Relaxed crystal structures

CdSO4 (Pmn21), relaxed in PBE:
{"group": "Pmn2_1", "cell": {"a": 6.57, "b": 4.872, "c": 4.899}, "sites": [["Cd", "2a", 0, 0.1256, 0], ["S", "2a", 0, 0.673, 0.4592], ["O", "2a", 0, 0.3759, 0.3937], ["O", "2a", 0, 0.7059, 0.7609], ["O", "4b", 0.1815, 0.8146, 0.3315]]}

CdSeO4 (Cmcm), relaxed in r2SCAN:
{"group": "Cmcm", "cell": {"a": 7.059, "b": 6.504, "c": 6.998}, "sites": [["Cd", "4c", 0, 0.6397, 0.25], ["Se", "4c", 0, 0.1494, 0.25], ["O", "8g", 0.1863, -0.0024, 0.25], ["O", "8f", 0, 0.3082, 0.0667]]}

CdSeO4 (I41/a), relaxed in r2SCAN:
{"group": "I4_1/a", "origin": 2, "cell": {"a": 4.93, "c": 11.843}, "sites": [["Cd", "4b", 0, 0.25, 0.625], ["Se", "4a", 0, 0.25, 0.125], ["O", "16f", 0.144, 0.0063, 0.2]]}

MgSeO4 (I41/a), relaxed in r2SCAN:
{"group": "I4_1/a", "origin": 2, "cell": {"a": 4.687, "c": 11.646}, "sites": [["Mg", "4b", 0, 0.25, 0.625], ["Se", "4a", 0, 0.25, 0.125], ["O", "16f", 0.169, -0.002, 0.1974]]}
